Relaxed crystal structures

Ca3LaGaSb4 (Pmmm), relaxed in r2SCAN:
{"group": "Pmmm", "cell": {"a": 4.423, "b": 7.32, "c": 8.7}, "sites": [["Ca", "1a", 0, 0, 0], ["Ca", "2r", 0, 0.5, 0.2486], ["La", "1c", 0, 0, 0.5], ["Ga", "1h", 0.5, 0.5, 0.5], ["Sb", "4v", 0.5, 0.202, 0.2505]]}

Ca3LaGaSb4 (P-43n), relaxed in r2SCAN:
{"group": "P-43n", "cell": {"a": 13.125}, "sites": [["Ga", "2a", 0, 0, 0], ["Ga", "6c", 0.25, 0.5, 0], ["Sb", "8e", 0.1181, 0.1181, 0.1181], ["Sb", "24i", 0.1154, 0.3618, 0.3754], ["La", "8e", 0.36, 0.36, 0.36], ["Ca", "24i", 0.3642, 0.1296, 0.1044]]}

Ca3LaGaSb4 (C2/m), relaxed in r2SCAN:
{"group": "C2/m", "cell": {"a": 20.697, "b": 4.595, "c": 11.814, "beta": 95.02}, "sites": [["Ca", "2a", 0, 0, 0], ["Ca", "2d", 0, 0.5, 0.5], ["Ca", "4i", 0.1833, 0, 0.9601], ["Ca", "4i", 0.1215, 0, 0.2569], ["La", "4i", 0.8096, 0, 0.3837], ["Ga", "4i", 0.5958, 0, 0.8217], ["Sb", "4i", 0.0384, 0, 0.7237], ["Sb", "4i", 0.6012, 0, 0.057], ["Sb", "4i", 0.7272, 0, 0.8038], ["Sb", "4i", 0.6488, 0, 0.4349]]}

Ca3LaGaSb4 (Pmn21), relaxed in r2SCAN:
{"group": "Pmn2_1", "cell": {"a": 9.238, "b": 6.648, "c": 9.199}, "sites": [["Ca", "2a", 0, 0.0487, 0], ["Ca", "4b", 0.2364, 0.546, 0.2389], ["La", "2a", 0, 0.0416, 0.476], ["Ga", "2a", 0, 0.7409, 0.7476], ["Sb", "2a", 0, 0.5241, 0.9843], ["Sb", "2a", 0, 0.5274, 0.4966], ["Sb", "4b", 0.2414, 0.9727, 0.7375]]}

Ca3LaGaSb4 (R3c), relaxed in r2SCAN:
{"group": "R3c", "cell": {"a": 18.614, "c": 22.655}, "sites": [["Ga", "6a", 0, 0, 0], ["Ga", "18b", 0.2454, -0.0038, 0.2471], ["Sb", "6a", 0, 0, 0.1152], ["Sb", "18b", 0.1557, 0.0782, 0.9568], ["Sb", "18b", 0.8311, 0.9111, 0.281], ["Sb", "18b", 0.9171, 0.5902, 0.9623], ["Sb", "18b", 0.3233, 0.1702, 0.7892], ["Sb", "18b", 0.9274, 0.3333, 0.9537], ["La", "6a", 0, 0, 0.3589], ["Ca", "18b", 0.4825, 0.241, 0.877], ["Ca", "18b", 0.1643, 0.0936, 0.193], ["La", "18b", 0.7638, 0.7608, 0.8682], ["Ca", "18b", 0.3173, 0.1459, 0.0384], ["Ca", "18b", 0.7491, 0.9924, 0.8847]]}

Ca3LaGaSb4 (Cmc21), relaxed in r2SCAN:
{"group": "Cmc2_1", "cell": {"a": 4.671, "b": 35.928, "c": 6.71}, "sites": [["Sb", "4a", 0, 0.9664, -0.0049], ["Ga", "4a", 0, 0.045, 0.0901], ["Sb", "4a", 0, 0.5821, 0], ["Ca", "4a", 0, 0.4931, 0.2686], ["Ca", "4a", 0, 0.5994, 0.5013], ["Sb", "4a", 0, 0.1539, 0.5257], ["Ca", "4a", 0, 0.1596, 0.0262], ["Sb", "4a", 0, 0.7186, 0.0261], ["La", "4a", 0, 0.7178, 0.5262]]}

Ca3LaGaSb4 (P-1), relaxed in r2SCAN:
{"group": "P-1", "cell": {"a": 6.614, "b": 7.999, "c": 13.119, "alpha": 66.03, "beta": 90.25, "gamma": 65.7}, "sites": [["Ga", "2i", 0.7233, 0.0098, 0.7415], ["Sb", "2i", 0.8368, 0.2469, 0.8061], ["Sb", "2i", 0.0808, 0.756, 0.6939], ["Sb", "2i", 0.6298, 0.7583, 0.9287], ["Sb", "2i", 0.381, 0.2486, 0.5688], ["Ca", "2i", 0.5719, 0.7429, 0.6739], ["Ca", "2i", 0.3141, 0.2676, 0.8172], ["Ca", "2i", 0.8941, 0.2608, 0.5455], ["La", "2i", 0.1465, 0.7432, 0.9479]]}

Ca3LaGaSb4 (Cc), relaxed in r2SCAN:
{"group": "Cc", "cell": {"a": 18.587, "b": 18.564, "c": 13.127, "beta": 89.9}, "sites": [["Ga", "4a", 0, 0.2484, 0], ["Ga", "4a", 0.2499, -0.0027, 0.2589], ["Ga", "4a", 0.3731, 0.3755, -0.0005], ["Ga", "4a", 0.123, 0.3746, 0.4996], ["Sb", "4a", 0.1169, 0.2511, 0.1213], ["Sb", "4a", 0.8837, 0.2515, 0.1223], ["Sb", "4a", 0.0005, 0.1319, 0.8866], ["Sb", "4a", 0.0008, 0.3681, 0.8874], ["Sb", "4a", 0.2458, 0.12, 0.3662], ["Sb", "4a", 0.254, 0.8783, 0.3674], ["Sb", "4a", 0.1305, 0.9964, 0.1423], ["Sb", "4a", 0.3697, 0.0045, 0.1425], ["Sb", "4a", 0.3697, 0.2575, 0.1202], ["Sb", "4a", 0.4935, 0.3811, 0.888], ["Sb", "4a", 0.3774, 0.4894, 0.1273], ["Sb", "4a", 0.2608, 0.373, 0.8786], ["Sb", "4a", 0.2397, 0.3723, 0.3797], ["Sb", "4a", 0.1239, 0.4879, 0.6288], ["Sb", "4a", 0.1311, 0.257, 0.6203], ["Sb", "4a", 0.0063, 0.3821, 0.3875], ["La", "4a", 0.0006, 0.3888, 0.141], ["La", "4a", 0.2461, 0.1341, 0.1121], ["La", "4a", 0.5118, 0.3683, 0.1407], ["La", "4a", 0.2663, 0.3771, 0.6314], ["Ca", "4a", 0.8614, 0.2512, 0.866], ["Ca", "4a", 0.1385, 0.2514, 0.8657], ["Ca", "4a", 0.001, 0.1126, 0.1435], ["Ca", "4a", 0.2546, 0.8668, 0.1079], ["Ca", "4a", 0.3839, 0.0054, 0.3993], ["Ca", "4a", 0.1154, 0.9965, 0.3996], ["Ca", "4a", 0.2346, 0.3787, 0.1349], ["Ca", "4a", 0.372, 0.5172, 0.8732], ["Ca", "4a", 0.3839, 0.2375, 0.8664], ["Ca", "4a", 0.1177, 0.2368, 0.3654], ["Ca", "4a", 0.9886, 0.3674, 0.6441], ["Ca", "4a", 0.1295, 0.5172, 0.3752]]}

Ca3LaGaSb4 (P21/m), relaxed in r2SCAN:
{"group": "P2_1/m", "cell": {"a": 35.316, "b": 4.549, "c": 13.886, "beta": 89.82}, "sites": [["Sb", "2e", 0.2227, 0.25, 0.6075], ["Sb", "2e", 0.0414, 0.25, 0.891], ["Sb", "2e", 0.1431, 0.75, 0.389], ["Sb", "2e", 0.3324, 0.75, 0.1083], ["Sb", "2e", 0.2773, 0.25, 0.886], ["Sb", "2e", 0.0939, 0.25, 0.6145], ["Sb", "2e", 0.0891, 0.75, 0.1151], ["Sb", "2e", 0.2755, 0.75, 0.3709], ["Sb", "2e", 0.0151, 0.25, 0.3506], ["Sb", "2e", 0.1987, 0.25, 0.1471], ["Sb", "2e", 0.3457, 0.75, 0.6374], ["Sb", "2e", 0.1679, 0.75, 0.849], ["Sb", "2e", 0.3886, 0.25, 0.3665], ["Sb", "2e", 0.4639, 0.75, 0.1285], ["Sb", "2e", 0.4072, 0.25, 0.8804], ["Sb", "2e", 0.474, 0.75, 0.6229], ["Ga", "2e", 0.2087, 0.25, 0.7993], ["Ga", "2e", 0.0253, 0.25, 0.7005], ["Ga", "2e", 0.1581, 0.75, 0.1984], ["Ga", "2e", 0.348, 0.75, 0.3028], ["Ca", "2e", 0.1015, 0.25, 0.2785], ["Ca", "2e", 0.2862, 0.25, 0.2119], ["Ca", "2e", 0.2647, 0.75, 0.7176], ["Ca", "2e", 0.082, 0.75, 0.7779], ["Ca", "2e", 0.1285, 0.25, 0.9931], ["Ca", "2e", 0.309, 0.25, 0.5074], ["Ca", "2e", 0.2365, 0.75, 0.0019], ["Ca", "2e", 0.0546, 0.75, 0.4935], ["Ca", "2e", 0.2062, 0.25, 0.3836], ["Ca", "2e", 0.1613, 0.75, 0.612], ["Ca", "2e", 0.0212, 0.25, 0.1139], ["Ca", "2e", 0.3455, 0.75, 0.8718], ["La", "2e", 0.3989, 0.25, 0.1148], ["La", "2e", 0.4706, 0.75, 0.8773], ["La", "2e", 0.4618, 0.75, 0.3732], ["La", "2e", 0.4069, 0.25, 0.6453]]}

Ca3LaGaSb4 (Immm), relaxed in r2SCAN:
{"group": "Immm", "cell": {"a": 9.272, "b": 9.301, "c": 13.358}, "sites": [["Sb", "4e", 0.2332, 0, 0], ["La", "4g", 0, 0.2799, 0], ["Ga", "4i", 0, 0, 0.1388], ["Sb", "8l", 0, 0.2387, 0.2508], ["Ca", "8m", 0.269, 0, 0.2711], ["Sb", "4f", 0.257, 0.5, 0], ["Ca", "4h", 0, 0.236, 0.5]]}

Ca3LaGaSb4 (Immm), relaxed in r2SCAN:
{"group": "Immm", "cell": {"a": 9.307, "b": 9.169, "c": 13.272}, "sites": [["Sb", "4e", 0.2283, 0, 0], ["Ca", "4g", 0, 0.2868, 0], ["Ga", "4i", 0, 0, 0.1347], ["Sb", "8l", 0, 0.2412, 0.2502], ["Ca", "8m", 0.2682, 0, 0.2704], ["Sb", "4f", 0.2586, 0.5, 0], ["La", "4h", 0, 0.2414, 0.5]]}

Ca3LaGaSb4 (Cmcm), relaxed in r2SCAN:
{"group": "Cmcm", "cell": {"a": 9.128, "b": 13.208, "c": 9.316}, "sites": [["Ca", "4a", 0, 0, 0], ["La", "4b", 0, 0.5, 0], ["Ga", "4c", 0, 0.1415, 0.25], ["Sb", "8g", 0.245, 0.0187, 0.25], ["Sb", "8f", 0, 0.2538, 0.0156], ["Ca", "8g", 0.2765, 0.2749, 0.25]]}

Ca3LaGaSb4 (P21/c), relaxed in r2SCAN:
{"group": "P2_1/c", "cell": {"a": 13.114, "b": 13.119, "c": 13.118, "beta": 89.99}, "sites": [["Ca", "2a", 0, 0, 0], ["Ca", "2d", 0.5, 0, 0.5], ["La", "2b", 0.5, 0, 0], ["La", "2c", 0, 0, 0.5], ["Ga", "4e", 0.1291, 0.1375, 0.1298], ["Ga", "4e", 0.6318, 0.3658, 0.8683], ["Sb", "4e", 0.2471, 0.248, 0.2484], ["Sb", "4e", 0.748, 0.2538, 0.7518], ["Sb", "4e", 0.2497, 0.0172, 0.0092], ["Sb", "4e", 0.0082, 0.2513, 0.0162], ["Sb", "4e", 0.0157, 0.0105, 0.2501], ["Sb", "4e", 0.7502, 0.4835, 0.9898], ["Sb", "4e", 0.5098, 0.2491, 0.9834], ["Sb", "4e", 0.517, 0.4906, 0.7503], ["La", "4e", 0.2689, 0.9913, 0.2623], ["Ca", "4e", 0.2655, 0.2715, 0.991], ["Ca", "4e", 0.9906, 0.2649, 0.2732], ["Ca", "4e", 0.7716, 0.5098, 0.7363], ["Ca", "4e", 0.7637, 0.2268, 0.0101], ["Ca", "4e", 0.4887, 0.2366, 0.7275]]}

Ca3LaGaSb4 (P21/c), relaxed in r2SCAN+rVV10:
{"group": "P2_1/c", "cell": {"a": 13.051, "b": 13.057, "c": 13.054, "beta": 89.98}, "sites": [["Ca", "2a", 0, 0, 0], ["Ca", "2d", 0.5, 0, 0.5], ["La", "2b", 0.5, 0, 0], ["La", "2c", 0, 0, 0.5], ["Ga", "4e", 0.1292, 0.1374, 0.1299], ["Ga", "4e", 0.6318, 0.3659, 0.8683], ["Sb", "4e", 0.2474, 0.2484, 0.2486], ["Sb", "4e", 0.7483, 0.2538, 0.7514], ["Sb", "4e", 0.2498, 0.017, 0.0088], ["Sb", "4e", 0.0081, 0.2514, 0.0158], ["Sb", "4e", 0.0154, 0.0105, 0.2501], ["Sb", "4e", 0.7503, 0.4837, 0.9898], ["Sb", "4e", 0.5097, 0.249, 0.9837], ["Sb", "4e", 0.5169, 0.4908, 0.7502], ["La", "4e", 0.2689, 0.9914, 0.2623], ["Ca", "4e", 0.2655, 0.2714, 0.9911], ["Ca", "4e", 0.9907, 0.2651, 0.273], ["Ca", "4e", 0.7716, 0.5097, 0.7363], ["Ca", "4e", 0.7638, 0.227, 0.0098], ["Ca", "4e", 0.4889, 0.2366, 0.7276]]}

Ca3LaGaSb4 (Pca21), relaxed in r2SCAN:
{"group": "Pca2_1", "cell": {"a": 13.106, "b": 13.088, "c": 13.17}, "sites": [["Ca", "4a", 0.0114, 0.2284, -0.0004], ["Ca", "4a", 0.0199, 0.5197, 0.2619], ["Ca", "4a", 0.0211, 0.9804, 0.761], ["Ca", "4a", 0.2281, 0.0118, 0.5003], ["Ca", "4a", 0.2282, 0.4872, 0], ["Ca", "4a", 0.2481, 0.7489, 0.2919], ["La", "4a", 0.0119, 0.2697, 0.5], ["La", "4a", 0.2493, 0.2502, 0.2424], ["Ga", "4a", 0.1267, 0.6238, 0.6364], ["Ga", "4a", 0.1273, 0.8786, 0.138], ["Sb", "4a", 0.0013, 0.7634, 0.2535], ["Sb", "4a", 0.0025, 0.7367, 0.7529], ["Sb", "4a", 0.0164, 0.5173, 0.506], ["Sb", "4a", 0.0166, 0.9842, 0.0055], ["Sb", "4a", 0.2369, 0.5016, 0.755], ["Sb", "4a", 0.2364, 0.9984, 0.2561], ["Sb", "4a", 0.2491, 0.2496, 0.9934], ["Sb", "4a", 0.2492, 0.7509, 0.5271]]}
